Relaxed structures from a DFT study of interstitial H in HfO2 (Pca21)

They can include metastable forms and reference structures, such as a clean host or a free molecule. Learned potentials proposed many of the starting structures, and made any amorphous part.

A periodic cell (HHf48O96, charge +1), relaxed in HSE06:
145
Lattice="-5.245 -10.0681 5.0615 -5.245 5.0341 -10.1229 5.245 -5.0341 -10.1229" pbc="T T T"
Hf -0.166 -1.181 -17.702
O -1.445 -4.8 -16.442
O -1.368 0.239 -16.447
O -0.721 -2.15 -15.871
O -3.232 -2.896 -15.812
H -2.503 -3.449 -15.492
Hf -2.457 -6.228 -15.174
Hf 0.201 -3.848 -15.172
Hf -2.397 -1.021 -15.139
O -3.842 -5.213 -13.928
O -1.228 -4.82 -13.927
O -3.828 -0.162 -13.897
O -1.206 0.218 -13.911
O -4.537 -7.899 -13.366
O -1.919 -7.198 -13.375
O -4.549 -2.87 -13.369
O 0.712 -2.861 -13.363
O -1.924 -2.153 -13.375
Hf -2.788 -8.899 -12.651
Hf -0.174 -6.2 -12.655
Hf -5.413 -6.221 -12.632
Hf 2.456 -3.865 -12.644
Hf -2.8 -3.845 -12.631
Hf -0.168 -1.178 -12.636
Hf -2.798 1.206 -12.616
O -4.015 -10.258 -11.385
O -1.402 -9.873 -11.381
O -4.026 -5.22 -11.388
O 1.218 -5.23 -11.387
O -1.405 -4.843 -11.388
O 3.84 -4.843 -11.379
O -4.034 -0.183 -11.378
O -1.409 0.19 -11.384
O -3.317 -7.89 -10.844
O -5.939 -7.187 -10.821
O -0.699 -7.198 -10.84
O -3.332 -2.858 -10.835
O 1.915 -2.874 -10.834
O -5.951 -2.177 -10.842
O -0.706 -2.173 -10.839
O -3.333 2.178 -10.824
Hf -2.447 -11.238 -10.112
Hf -5.039 -8.871 -10.119
Hf 0.156 -8.897 -10.131
Hf -2.446 -6.2 -10.115
Hf 2.793 -6.213 -10.115
Hf -5.078 -3.866 -10.116
Hf 0.166 -3.865 -10.119
Hf -2.454 -1.17 -10.113
Hf -5.075 1.178 -10.118
O -3.836 -10.251 -8.852
O -3.837 -5.217 -8.857
O 1.399 -5.23 -8.853
O -6.464 -4.84 -8.854
O -1.218 -4.843 -8.857
O -3.845 -0.189 -8.852
O -6.473 0.183 -8.866
O -1.219 0.191 -8.854
O -1.212 -9.878 -8.845
O 4.026 -4.858 -8.849
O -1.919 -12.239 -8.301
O -4.527 -7.886 -8.306
O 0.723 -7.912 -8.285
O -7.165 -7.192 -8.297
O -1.903 -7.207 -8.307
O 3.326 -7.216 -8.299
O -4.543 -2.861 -8.303
O 0.706 -2.869 -8.304
O -7.168 -2.163 -8.307
O -1.919 -2.171 -8.307
O -4.548 2.165 -8.299
Hf 2.458 -8.954 -7.709
Hf -0.177 -11.253 -7.58
Hf -2.793 -8.892 -7.582
Hf -5.413 -6.199 -7.584
Hf -0.167 -6.209 -7.596
Hf -8.041 -3.86 -7.591
Hf -2.79 -3.861 -7.584
Hf 2.449 -3.858 -7.596
Hf -5.412 -1.184 -7.584
Hf -0.176 -1.176 -7.586
Hf -2.792 1.174 -7.588
O -4.035 -10.256 -6.32
O 1.205 -10.207 -6.343
O -1.426 -9.891 -6.31
O 1.256 -5.264 -6.309
O -9.271 -5.22 -6.323
O -4.021 -5.222 -6.325
O -1.387 -4.857 -6.328
O -6.645 -4.831 -6.321
O -4.038 -0.184 -6.323
O -1.413 0.184 -6.322
O -0.704 -12.234 -5.767
O -3.312 -7.898 -5.771
O -5.95 -7.202 -5.78
O -0.647 -7.219 -5.776
O -8.583 -2.857 -5.783
O -3.327 -2.864 -5.778
O 1.925 -2.88 -5.772
O -5.948 -2.151 -5.773
O -0.705 -2.176 -5.773
O -3.326 2.177 -5.777
Hf 0.165 -13.934 -5.051
Hf -2.471 -11.26 -5.051
Hf -5.076 -8.89 -5.054
Hf -7.691 -6.197 -5.053
Hf -2.441 -6.209 -5.052
Hf -5.068 -3.857 -5.054
Hf 0.173 -3.857 -5.051
Hf -2.452 -1.179 -5.052
Hf 0.093 -8.941 -5.025
O -3.844 -10.262 -3.791
O -1.23 -9.898 -3.782
O -9.085 -5.223 -3.793
O -3.829 -5.221 -3.804
O -1.206 -4.852 -3.795
O -6.459 -4.842 -3.791
O -3.842 -0.185 -3.795
O -1.221 0.189 -3.79
O -1.912 -7.217 -3.253
O -1.916 -12.246 -3.24
O -4.541 -7.898 -3.248
O -7.167 -7.202 -3.247
O -4.541 -2.86 -3.241
O 0.701 -2.855 -3.244
O -1.921 -2.169 -3.242
Hf -2.805 -8.899 -2.521
Hf -5.416 -6.213 -2.526
Hf -0.165 -6.212 -2.521
Hf -2.792 -3.86 -2.523
Hf -0.173 -1.169 -2.522
O -4.035 -10.264 -1.26
O -1.411 -9.88 -1.261
O -4.033 -5.223 -1.278
O -1.408 -4.852 -1.267
O -3.336 -7.907 -0.722
O -5.952 -7.205 -0.717
O -3.322 -2.882 -0.691
O -0.708 -2.171 -0.715
Hf -2.456 -11.242 0.009
Hf -5.085 -8.899 0.008
Hf -2.452 -6.233 -0.021
O -3.852 -5.253 1.231
O -3.842 -10.255 1.267
O -4.545 -7.901 1.816

A periodic cell (HHf48O96, charge -1), relaxed in HSE06:
145
Lattice="-5.245 -10.0681 5.0615 -5.245 5.0341 -10.1229 5.245 -5.0341 -10.1229" pbc="T T T"
Hf -0.189 -1.138 -17.801
O -1.419 -4.862 -16.443
O -1.407 0.19 -16.436
O -0.7 -2.175 -15.912
Hf -2.454 -6.225 -15.172
Hf 0.166 -3.843 -15.189
Hf -2.433 -1.177 -15.189
O -3.831 -5.224 -13.913
O -1.21 -4.841 -13.918
O -3.819 -0.196 -13.914
O -1.211 0.189 -13.91
O -4.536 -7.878 -13.361
O -1.903 -7.2 -13.372
O -4.536 -2.874 -13.36
O 0.714 -2.864 -13.369
O -1.908 -2.175 -13.371
Hf -2.788 -3.863 -12.653
Hf -2.798 1.175 -12.657
Hf -2.778 -8.87 -12.624
Hf -5.419 -6.21 -12.644
Hf -0.151 -6.194 -12.647
Hf 2.452 -3.875 -12.646
Hf -0.17 -1.18 -12.643
O -4.028 -10.26 -11.403
O -1.407 -9.873 -11.375
O -4.021 -5.226 -11.379
O 1.227 -5.206 -11.409
O 3.879 -4.896 -11.387
O -1.403 -4.841 -11.384
O -4.052 -0.163 -11.384
O -1.421 0.19 -11.388
O -3.329 -7.897 -10.822
O -5.941 -7.202 -10.824
O -0.716 -7.2 -10.839
O -3.328 -2.858 -10.847
O 1.926 -2.864 -10.841
O -5.951 -2.205 -10.819
O -0.699 -2.173 -10.838
O -3.374 2.198 -10.832
Hf -2.457 -11.243 -10.122
Hf -5.079 -8.912 -10.128
Hf 0.16 -8.883 -10.095
Hf -2.45 -6.205 -10.113
Hf -5.073 -3.87 -10.112
Hf 0.185 -3.883 -10.128
Hf -2.453 -1.178 -10.12
Hf -5.087 1.187 -10.119
Hf 2.932 -6.227 -10.042
H -5.598 3.747 -9.615
O -3.841 -10.259 -8.859
O 1.391 -5.249 -8.869
O -1.22 -4.839 -8.852
O -3.844 -0.203 -8.867
O -1.219 0.197 -8.868
O -1.228 -9.886 -8.843
O -3.836 -5.23 -8.839
O -6.457 -4.849 -8.846
O 3.918 -4.614 -8.782
O -6.475 0.203 -8.849
O -1.92 -12.244 -8.302
O -4.544 -7.902 -8.3
O 0.675 -7.927 -8.256
O -7.158 -7.201 -8.299
O -1.918 -7.206 -8.31
O -4.542 -2.866 -8.312
O 0.699 -2.855 -8.334
O -7.165 -2.178 -8.286
O -1.924 -2.164 -8.316
O -4.54 2.134 -8.28
O 3.276 -7.183 -8.229
Hf -0.183 -11.256 -7.575
Hf -2.797 -8.892 -7.584
Hf 2.431 -8.914 -7.562
Hf -5.412 -6.209 -7.577
Hf -0.169 -6.208 -7.586
Hf -8.044 -3.873 -7.577
Hf -2.795 -3.856 -7.584
Hf 2.42 -3.835 -7.579
Hf -5.418 -1.176 -7.588
Hf -0.17 -1.168 -7.605
Hf -2.799 1.189 -7.601
O 1.206 -10.264 -6.311
O -4.035 -10.249 -6.326
O -1.415 -9.888 -6.315
O -9.279 -5.264 -6.342
O -4.034 -5.219 -6.299
O 1.209 -5.216 -6.325
O -6.652 -4.841 -6.312
O -1.417 -4.844 -6.314
O -4.04 -0.175 -6.343
O -1.395 0.206 -6.347
O -0.709 -12.264 -5.761
O -3.328 -7.881 -5.777
O 1.918 -7.907 -5.754
O -5.966 -7.209 -5.779
O -0.703 -7.197 -5.766
O -8.585 -2.878 -5.778
O 1.917 -2.855 -5.764
O -3.34 -2.841 -5.815
O -5.942 -2.173 -5.763
O -0.701 -2.171 -5.826
O -3.309 2.16 -5.768
Hf -5.071 -8.885 -5.059
Hf 0.167 -8.886 -5.051
Hf 0.166 -3.857 -5.057
Hf -2.46 -1.154 -5.111
Hf 0.166 -13.98 -5.043
Hf -2.447 -11.252 -5.042
Hf -7.688 -6.198 -5.049
Hf -2.451 -6.192 -5.025
Hf -5.041 -3.845 -5.017
O -3.845 -10.238 -3.807
O -1.209 -9.865 -3.792
O -9.028 -5.157 -3.784
O -3.78 -5.176 -3.751
O -6.424 -4.844 -3.782
O -1.172 -4.844 -3.767
O -3.831 -0.183 -3.814
O -1.219 0.203 -3.811
O -1.919 -2.168 -3.404
O -4.531 -7.875 -3.259
O 0.746 -2.843 -3.309
O -1.963 -12.153 -3.186
O -7.158 -7.191 -3.243
O -1.907 -7.219 -3.249
O -4.507 -2.845 -3.209
Hf -0.186 -1.192 -2.59
Hf -2.787 -8.902 -2.532
Hf -5.382 -6.181 -2.511
Hf -0.173 -6.225 -2.51
Hf -2.7 -3.761 -2.418
O -4.029 -10.255 -1.277
O -1.407 -9.875 -1.254
O -4.04 -5.194 -1.231
O -1.444 -4.97 -1.248
O -0.925 -2.497 -1.122
O -3.336 -7.898 -0.734
O -5.942 -7.192 -0.713
O -3.358 -2.833 -0.633
Hf -2.447 -11.246 0.005
Hf -5.075 -8.888 -0.008
Hf -2.475 -6.233 0.026
O -3.835 -10.246 1.247
O -3.852 -5.237 1.29
O -4.538 -7.898 1.807

A periodic cell (HHf48O96, charge +1), relaxed in DD-r2SCAN (21.2% exact exchange):
145
Lattice="-5.2256 -10.0338 5.043 -5.2256 5.0169 -10.086 5.2256 -5.0169 -10.086" pbc="T T T"
Hf -0.165 -1.175 -17.641
O -1.429 -4.781 -16.387
O -1.356 0.242 -16.391
O -0.714 -2.138 -15.805
O -3.218 -2.89 -15.748
H -2.494 -3.437 -15.422
Hf -2.449 -6.206 -15.123
Hf 0.2 -3.838 -15.121
Hf -2.39 -1.017 -15.089
O -3.835 -5.201 -13.88
O -1.233 -4.796 -13.881
O -3.822 -0.168 -13.851
O -1.209 0.223 -13.863
O -4.526 -7.88 -13.308
O -1.918 -7.166 -13.317
O -4.538 -2.868 -13.312
O 0.703 -2.859 -13.306
O -1.923 -2.139 -13.319
Hf -2.777 -8.871 -12.608
Hf -5.392 -6.198 -12.59
Hf -0.173 -6.177 -12.612
Hf 2.447 -3.854 -12.601
Hf -2.789 -3.834 -12.587
Hf -0.166 -1.173 -12.594
Hf -2.786 1.199 -12.574
O -1.392 -4.822 -11.351
O -3.994 -10.229 -11.347
O -1.39 -9.835 -11.344
O -4.003 -5.209 -11.35
O 1.221 -5.219 -11.35
O 3.833 -4.821 -11.342
O -4.01 -0.189 -11.341
O -1.396 0.194 -11.346
O -3.297 -7.872 -10.796
O -5.911 -7.156 -10.774
O -0.69 -7.167 -10.791
O -3.313 -2.857 -10.786
O 1.915 -2.872 -10.785
O -5.922 -2.162 -10.793
O -0.697 -2.159 -10.792
O -3.313 2.162 -10.776
Hf -2.438 -11.198 -10.078
Hf 0.156 -8.869 -10.096
Hf -5.022 -8.843 -10.085
Hf -2.438 -6.178 -10.081
Hf 2.782 -6.19 -10.081
Hf -5.06 -3.855 -10.082
Hf 0.165 -3.854 -10.086
Hf -2.445 -1.164 -10.079
Hf -5.057 1.171 -10.085
O -3.83 -10.223 -8.823
O -1.215 -9.839 -8.817
O -3.83 -5.206 -8.828
O 1.388 -5.217 -8.825
O -6.448 -4.818 -8.826
O -1.221 -4.821 -8.829
O 4.004 -4.836 -8.821
O -3.838 -0.194 -8.824
O -6.455 0.186 -8.839
O -1.221 0.196 -8.826
O -1.918 -12.19 -8.262
O -4.517 -7.867 -8.266
O -7.144 -7.16 -8.258
O -1.902 -7.175 -8.267
O 3.307 -7.184 -8.259
O -4.532 -2.859 -8.264
O 0.697 -2.867 -8.265
O -1.918 -2.156 -8.267
O -7.147 -2.149 -8.267
O -4.538 2.15 -8.259
O 0.713 -7.892 -8.245
Hf 2.45 -8.923 -7.681
Hf -0.174 -11.213 -7.556
Hf -2.782 -8.864 -7.558
Hf -5.392 -6.177 -7.56
Hf -0.165 -6.186 -7.571
Hf -8.011 -3.85 -7.567
Hf -2.779 -3.85 -7.56
Hf 2.441 -3.847 -7.572
Hf -5.391 -1.178 -7.56
Hf -0.174 -1.171 -7.561
Hf -2.781 1.168 -7.565
O -4.012 -10.228 -6.301
O 1.21 -10.178 -6.321
O -1.413 -9.852 -6.292
O 1.258 -5.25 -6.292
O -9.229 -5.209 -6.303
O -3.998 -5.211 -6.305
O -6.613 -4.81 -6.302
O -1.374 -4.834 -6.308
O -4.014 -0.19 -6.304
O -1.4 0.19 -6.303
O -8.544 -2.856 -5.753
O -0.694 -12.185 -5.736
O -3.294 -7.88 -5.74
O -5.921 -7.17 -5.75
O -0.64 -7.187 -5.745
O -3.308 -2.862 -5.748
O 1.925 -2.878 -5.742
O -0.696 -2.161 -5.743
O -5.92 -2.137 -5.742
O -3.308 2.162 -5.748
Hf 0.164 -13.888 -5.036
Hf -2.462 -11.22 -5.036
Hf -5.057 -8.862 -5.039
Hf 0.093 -8.912 -5.01
Hf -7.663 -6.174 -5.038
Hf -2.433 -6.186 -5.037
Hf -5.05 -3.846 -5.039
Hf 0.171 -3.845 -5.036
Hf -2.444 -1.173 -5.037
O -3.837 -10.233 -3.781
O -1.232 -9.858 -3.772
O -9.058 -5.211 -3.782
O -3.823 -5.209 -3.793
O -6.442 -4.82 -3.781
O -1.21 -4.829 -3.785
O -3.836 -0.191 -3.785
O -1.224 0.193 -3.781
O -1.915 -12.197 -3.219
O -4.531 -7.879 -3.227
O -7.146 -7.171 -3.227
O -1.911 -7.185 -3.232
O -4.53 -2.858 -3.219
O 0.692 -2.853 -3.223
O -1.92 -2.154 -3.221
Hf -2.793 -8.871 -2.515
Hf -5.395 -6.19 -2.52
Hf -0.164 -6.189 -2.516
Hf -2.781 -3.849 -2.517
Hf -0.171 -1.164 -2.516
O -4.012 -10.236 -1.259
O -1.398 -9.841 -1.261
O -4.01 -5.212 -1.275
O -1.395 -4.83 -1.266
O -3.316 -7.888 -0.71
O -5.923 -7.173 -0.705
O -3.303 -2.88 -0.679
O -0.698 -2.156 -0.703
Hf -2.447 -11.202 0.006
Hf -5.066 -8.87 0.004
Hf -2.443 -6.209 -0.024
O -3.844 -5.24 1.225
O -3.835 -10.226 1.259
O -4.534 -7.881 1.819

A periodic cell (HHf48O96, charge -1), relaxed in DD-r2SCAN (21.2% exact exchange):
145
Lattice="-5.2256 -10.0338 5.043 -5.2256 5.0169 -10.086 5.2256 -5.0169 -10.086" pbc="T T T"
Hf -0.189 -1.136 -17.737
O -1.407 -4.84 -16.387
O -1.396 0.194 -16.383
O -3.31 -2.872 -15.808
O -0.693 -2.16 -15.843
Hf -2.446 -6.201 -15.121
Hf 0.164 -3.834 -15.137
Hf -2.427 -1.172 -15.138
O -3.826 -5.213 -13.866
O -1.215 -4.82 -13.871
O -3.815 -0.203 -13.867
O -1.217 0.194 -13.864
O -4.525 -7.859 -13.303
O -1.902 -7.17 -13.315
O -4.528 -2.875 -13.301
O 0.703 -2.864 -13.31
O -1.91 -2.16 -13.313
Hf -2.767 -8.844 -12.582
Hf -5.399 -6.187 -12.601
Hf -0.15 -6.173 -12.604
Hf -2.778 -3.853 -12.611
Hf 2.443 -3.866 -12.604
Hf -0.17 -1.175 -12.601
Hf -2.79 1.169 -12.614
O -4.007 -10.233 -11.365
O 1.233 -5.2 -11.369
O -1.411 0.194 -11.351
O -1.395 -9.835 -11.337
O -4 -5.216 -11.342
O 3.871 -4.878 -11.35
O -1.39 -4.82 -11.347
O -4.033 -0.166 -11.346
O -3.312 -7.879 -10.773
O -5.914 -7.172 -10.777
O -0.709 -7.169 -10.791
O -3.311 -2.857 -10.799
O 1.925 -2.864 -10.794
O -5.924 -2.193 -10.769
O -0.691 -2.159 -10.789
O -3.362 2.186 -10.784
Hf -2.451 -11.204 -10.089
Hf -5.062 -8.885 -10.095
Hf 0.155 -8.857 -10.062
Hf -2.442 -6.183 -10.08
Hf -5.056 -3.861 -10.079
Hf 0.183 -3.873 -10.095
Hf -2.447 -1.172 -10.087
Hf -5.074 1.183 -10.085
Hf 2.916 -6.206 -10.009
H -5.583 3.712 -9.575
O -3.837 -10.231 -8.83
O -1.234 -9.849 -8.814
O -3.83 -5.219 -8.811
O 1.378 -5.238 -8.841
O -6.443 -4.827 -8.817
O -1.224 -4.818 -8.824
O 3.899 -4.599 -8.762
O -3.841 -0.209 -8.84
O -6.462 0.209 -8.82
O -1.224 0.201 -8.841
O -1.921 -12.196 -8.263
O -4.535 -7.883 -8.26
O -7.139 -7.169 -8.26
O -1.919 -7.175 -8.271
O -4.533 -2.865 -8.274
O 0.689 -2.854 -8.296
O -1.925 -2.15 -8.278
O 0.662 -7.909 -8.215
O 3.251 -7.149 -8.186
O -7.146 -2.163 -8.246
O -4.533 2.115 -8.235
Hf -0.183 -11.216 -7.551
Hf -2.788 -8.865 -7.56
Hf -5.393 -6.186 -7.553
Hf -0.17 -6.186 -7.561
Hf -8.015 -3.863 -7.553
Hf -2.786 -3.846 -7.561
Hf 2.411 -3.825 -7.554
Hf -5.399 -1.171 -7.565
Hf -0.17 -1.163 -7.583
Hf -2.789 1.182 -7.577
Hf 2.421 -8.885 -7.538
O -4.014 -10.222 -6.307
O 1.207 -10.237 -6.292
O -1.403 -9.85 -6.296
O -9.241 -5.252 -6.322
O -4.014 -5.208 -6.28
O 1.211 -5.205 -6.306
O -6.62 -4.819 -6.293
O -1.407 -4.823 -6.294
O -4.019 -0.181 -6.325
O -1.383 0.21 -6.329
O -3.323 -2.839 -5.788
O -0.693 -2.158 -5.799
O -0.702 -12.216 -5.732
O -3.311 -7.862 -5.747
O -5.94 -7.178 -5.75
O -0.696 -7.166 -5.735
O -8.547 -2.876 -5.749
O 1.916 -2.855 -5.737
O -5.915 -2.158 -5.733
O -3.291 2.143 -5.737
Hf -2.453 -1.149 -5.099
Hf 0.166 -13.929 -5.029
Hf -2.442 -11.212 -5.028
Hf -5.055 -8.858 -5.045
Hf 0.164 -8.859 -5.035
Hf -7.661 -6.174 -5.034
Hf -2.444 -6.17 -5.009
Hf -5.023 -3.835 -5.002
Hf 0.163 -3.846 -5.042
O -3.839 -10.21 -3.798
O -1.214 -9.829 -3.783
O -9.002 -5.144 -3.774
O -6.408 -4.822 -3.771
O -1.176 -4.821 -3.754
O -3.826 -0.189 -3.805
O -1.224 0.208 -3.802
O -3.775 -5.166 -3.741
O -1.919 -2.155 -3.393
O 0.739 -2.839 -3.294
O -1.962 -12.109 -3.168
O -4.523 -7.858 -3.238
O -7.139 -7.159 -3.223
O -1.907 -7.19 -3.229
O -4.495 -2.844 -3.186
Hf -0.187 -1.186 -2.587
Hf -2.778 -8.875 -2.526
Hf -5.362 -6.158 -2.506
Hf -0.173 -6.204 -2.504
Hf -2.686 -3.748 -2.409
O -4.008 -10.228 -1.277
O -1.396 -9.838 -1.254
O -4.019 -5.182 -1.231
O -1.433 -4.954 -1.244
O -0.93 -2.493 -1.129
O -3.319 -7.88 -0.724
O -5.915 -7.161 -0.701
O -3.343 -2.834 -0.616
Hf -2.44 -11.207 0.001
Hf -5.058 -8.861 -0.012
Hf -2.469 -6.211 0.024
O -3.829 -10.217 1.238
O -3.848 -5.226 1.281
O -4.528 -7.879 1.809

A periodic cell (HHf48O96, charge +1), relaxed in r2SCAN:
145
Lattice="-5.2462 -10.0603 5.0588 -5.2462 5.0301 -10.1176 5.2462 -5.0301 -10.1176" pbc="T T T"
Hf -0.166 -1.178 -17.699
O -1.441 -4.79 -16.435
O -1.364 0.247 -16.441
O -0.715 -2.143 -15.853
O -3.233 -2.893 -15.798
H -2.502 -3.448 -15.476
Hf -2.458 -6.223 -15.172
Hf 0.201 -3.847 -15.17
Hf -2.398 -1.016 -15.138
O -3.845 -5.216 -13.922
O -1.231 -4.809 -13.921
O -3.833 -0.171 -13.891
O -1.21 0.225 -13.905
O -1.927 -7.187 -13.359
O -4.558 -2.875 -13.351
O -1.931 -2.146 -13.36
O -4.546 -7.9 -13.349
O 0.704 -2.866 -13.347
Hf -2.789 -8.894 -12.65
Hf -0.174 -6.194 -12.654
Hf -5.413 -6.214 -12.631
Hf 2.457 -3.864 -12.643
Hf -2.8 -3.844 -12.628
Hf -0.168 -1.176 -12.636
Hf -2.798 1.202 -12.615
O -4.013 -10.258 -11.381
O -1.4 -9.859 -11.378
O -4.023 -5.224 -11.383
O 1.221 -5.234 -11.383
O -1.402 -4.833 -11.384
O 3.844 -4.832 -11.375
O -4.031 -0.192 -11.374
O -1.406 0.197 -11.38
O -3.309 -7.892 -10.829
O -5.932 -7.175 -10.806
O -0.691 -7.187 -10.824
O -3.324 -2.864 -10.818
O 1.924 -2.879 -10.818
O -5.944 -2.168 -10.826
O -0.698 -2.165 -10.825
O -3.325 2.169 -10.809
Hf -2.447 -11.228 -10.112
Hf -5.04 -8.865 -10.119
Hf 0.157 -8.892 -10.131
Hf -2.446 -6.194 -10.114
Hf 2.794 -6.207 -10.115
Hf -5.08 -3.865 -10.116
Hf 0.167 -3.865 -10.12
Hf -2.454 -1.167 -10.113
Hf -5.076 1.174 -10.118
O -3.84 -5.221 -8.853
O 1.397 -5.233 -8.851
O -6.469 -4.829 -8.852
O -1.221 -4.833 -8.854
O -6.476 0.188 -8.864
O -1.221 0.198 -8.852
O -3.841 -10.251 -8.849
O -1.215 -9.863 -8.842
O 4.024 -4.848 -8.847
O -3.848 -0.197 -8.849
O -1.927 -12.223 -8.287
O -4.537 -7.887 -8.292
O 0.715 -7.912 -8.272
O -7.174 -7.18 -8.284
O -1.911 -7.195 -8.292
O 3.319 -7.204 -8.285
O -4.551 -2.866 -8.289
O 0.698 -2.874 -8.29
O -7.177 -2.155 -8.293
O -1.927 -2.163 -8.293
O -4.557 2.156 -8.285
Hf 2.458 -8.947 -7.708
Hf -0.176 -11.243 -7.581
Hf -2.794 -8.887 -7.584
Hf -5.414 -6.193 -7.586
Hf -0.166 -6.203 -7.597
Hf -8.043 -3.86 -7.593
Hf -2.79 -3.86 -7.586
Hf 2.45 -3.857 -7.598
Hf -5.413 -1.182 -7.586
Hf -0.175 -1.174 -7.587
Hf -2.792 1.171 -7.59
O -4.033 -10.257 -6.319
O 1.21 -10.206 -6.34
O -1.424 -9.876 -6.309
O 1.259 -5.266 -6.309
O -9.27 -5.225 -6.321
O -4.018 -5.226 -6.323
O -6.644 -4.82 -6.32
O -1.384 -4.846 -6.326
O -4.035 -0.192 -6.322
O -1.41 0.192 -6.321
O -0.695 -12.218 -5.754
O -3.306 -7.899 -5.758
O -5.943 -7.19 -5.767
O -0.641 -7.207 -5.763
O -8.576 -2.862 -5.771
O -3.319 -2.869 -5.765
O 1.933 -2.884 -5.76
O -0.697 -2.167 -5.761
O -5.941 -2.144 -5.76
O -3.319 2.169 -5.764
Hf 0.165 -13.925 -5.054
Hf -2.471 -11.249 -5.054
Hf -5.077 -8.886 -5.057
Hf -7.693 -6.191 -5.056
Hf -2.442 -6.203 -5.055
Hf -5.069 -3.857 -5.057
Hf 0.172 -3.856 -5.054
Hf -2.453 -1.176 -5.055
Hf 0.094 -8.935 -5.028
O -3.848 -10.262 -3.79
O -1.233 -9.883 -3.782
O -9.09 -5.227 -3.793
O -3.834 -5.224 -3.803
O -6.463 -4.832 -3.791
O -1.21 -4.841 -3.795
O -3.846 -0.193 -3.795
O -1.224 0.196 -3.79
O -1.924 -12.229 -3.229
O -4.55 -7.899 -3.237
O -7.176 -7.191 -3.236
O -1.921 -7.204 -3.241
O -4.55 -2.865 -3.23
O 0.693 -2.86 -3.233
O -1.93 -2.16 -3.23
Hf -2.805 -8.894 -2.525
Hf -5.417 -6.206 -2.531
Hf -0.165 -6.205 -2.526
Hf -2.792 -3.86 -2.527
Hf -0.173 -1.167 -2.526
O -4.032 -10.264 -1.261
O -1.408 -9.864 -1.263
O -4.03 -5.227 -1.278
O -1.405 -4.841 -1.268
O -3.328 -7.908 -0.712
O -5.945 -7.193 -0.707
O -3.315 -2.886 -0.682
O -0.7 -2.163 -0.705
Hf -2.456 -11.232 0.003
Hf -5.086 -8.894 0.002
Hf -2.452 -6.226 -0.026
O -3.856 -5.257 1.23
O -3.845 -10.255 1.264
O -4.554 -7.902 1.825
